Relaxed surfaces of TiV3C2As2 (P3m1)

Miller indices refer to the conventional cell with roughly a = 3.1 Å, c = 11.6 Å. A slab's termination, or an adsorbate's site, needn't be the most stable one. Unless it was free, the lattice is the bulk crystal's, which may come from another functional.

A (0001) slab with H added as an adsorbate (As8C8HTi4V12), relaxed in RPBE with the first 22 atoms held:
33
Lattice="3.1528 5.4608 0 -3.1528 5.4608 0 0 0 26.2959" pbc="T T F"
As -1.576 2.868 6.058
As 1.576 2.868 6.058
V 0 1.898 7.898
V 0 7.359 7.898
V -1.576 4.479 7.969
V 1.576 4.479 7.969
C 0 3.633 8.925
C -1.576 6.379 8.902
C 1.576 6.379 8.902
C 0 9.094 8.925
V 0 0 9.987
V -1.576 2.73 9.987
V 1.576 2.73 9.987
V 0 5.461 9.987
As 0 1.82 11.767
As -1.576 4.551 11.767
As 1.576 4.551 11.767
As 0 7.281 11.767
Ti 0 0 13.717
Ti -1.576 2.73 13.717
Ti 1.576 2.73 13.717
Ti 0 5.461 13.717
C -0.008 3.649 14.882
C -1.576 6.351 14.853
C 1.576 6.364 14.871
C 0.008 9.11 14.882
V 0.06 1.768 15.87
V 1.576 4.531 15.923
V -1.576 4.606 15.895
V -0.06 7.229 15.87
H -1.576 8.176 16.757
As 0.012 0.114 17.752
As -0.012 5.574 17.752

A (0001) slab with H added as an adsorbate (As8C8HTi4V12), relaxed in RPBE with the first 22 atoms held:
33
Lattice="3.1528 5.4608 0 -3.1528 5.4608 0 0 0 26.2959" pbc="T T F"
As 0 0.146 6.05
As 0 5.607 6.05
V -1.576 4.608 7.897
V 1.576 4.608 7.897
V 0 1.742 7.954
V 0 7.203 7.954
C 0 3.646 8.889
C -1.576 6.361 8.931
C 1.576 6.361 8.931
C 0 9.107 8.889
Ti 0 0 10.079
Ti -1.576 2.73 10.079
Ti 1.576 2.73 10.079
Ti 0 5.461 10.079
As 0 1.82 12.029
As -1.576 4.551 12.029
As 1.576 4.551 12.029
As 0 7.281 12.029
V 0 0 13.809
V -1.576 2.73 13.809
V 1.576 2.73 13.809
V 0 5.461 13.809
C 0 3.624 14.862
C -1.578 6.382 14.879
C 1.578 6.382 14.879
C 0 9.099 14.874
V 0 1.891 15.887
V -1.516 4.504 15.854
V 1.516 4.504 15.854
V 0 7.292 15.927
H 0 5.449 16.763
As -1.571 2.838 17.744
As 1.571 2.838 17.744
